Relaxed surfaces of CuInTeS (I212121)

Miller indices refer to the conventional cell with roughly a = 5.9 Å, b = 5.9 Å, c = 11.9 Å. A slab's termination, or an adsorbate's site, needn't be the most stable one. Unless it was free, the lattice is the bulk crystal's, which may come from another functional.

A (110) slab (10 Cu, 10 In, 10 S and 10 Te atoms), relaxed in r2SCAN+rVV10 with the first 16 atoms held:
40
Lattice="7.1204 0 0 -2.3707 6.7142 0 0 0 33.0704" pbc="T T F"
Te 0.692 0.979 13.217
In 5.258 0.055 13.39
Cu 0.343 3.531 13.39
Te 2.866 4.052 13.564
Cu 4.4 3.173 15.447
S -0.627 4.147 15.394
In -0.515 6.65 15.447
S 4.179 0.875 15.499
Te 3.06 4.326 17.329
Cu 5.082 0.165 17.503
In 0.505 3.402 17.503
Te 0.485 0.685 17.676
S 4.112 0.78 19.507
In 4.224 3.283 19.559
S -0.574 4.222 19.611
Cu -0.353 6.521 19.559
S 4.406 0.88 7.048
S -0.517 4.114 7.206
Cu 4.704 2.98 7.624
In -0.044 6.528 7.605
Te 3.08 4.396 8.978
Cu 4.91 0.289 9.168
In 0.553 3.389 9.341
Te 0.417 0.657 9.375
S 4.095 0.802 11.24
In 4.231 3.347 11.263
Cu -0.378 6.573 11.264
S -0.54 4.282 11.44
Te 0.736 0.92 21.514
In 5.249 0.057 21.638
Cu 0.358 3.486 21.572
Te 2.881 4.03 21.876
S -0.729 4.036 23.538
S 4.16 0.898 23.75
In -0.535 6.542 23.831
Cu 4.221 3.23 23.992
In 0.978 3.183 25.121
Cu 3.134 6.509 25.101
Te 0.534 0.668 26.132
Te 3.197 4.242 26.147
